Relaxed point defects in YAcCa2Ni8 (R3m)

Each is one defect in a periodic cell, named by the atoms that it adds and removes. Nearby atoms may have rearranged, and its site needn't be the most stable one. Unless it was free, the lattice is the bulk crystal's, which may come from another functional.

One interstitial H atom (AcCa2HNi8Y), relaxed in r2SCAN with the lattice free:
13
Lattice="2.559 4.4324 0 2.559 -4.4324 0 0 11.8197 -8.4763" pbc="T T T"
Y 2.558 16.176 -8.457
Ni 1.274 9.525 -6.942
Ni 3.843 9.525 -6.942
Ni 2.558 11.75 -6.942
Ca 2.558 7.311 -5.38
Ni 2.558 4.356 -4.929
Ac 2.558 10.266 -4.202
H 2.558 4.356 -3.251
Ni 1.235 3.592 -2.515
Ni 3.882 3.592 -2.515
Ni 2.558 5.885 -2.515
Ca 2.558 1.401 -0.973
Ni 2.558 -1.553 -0.483
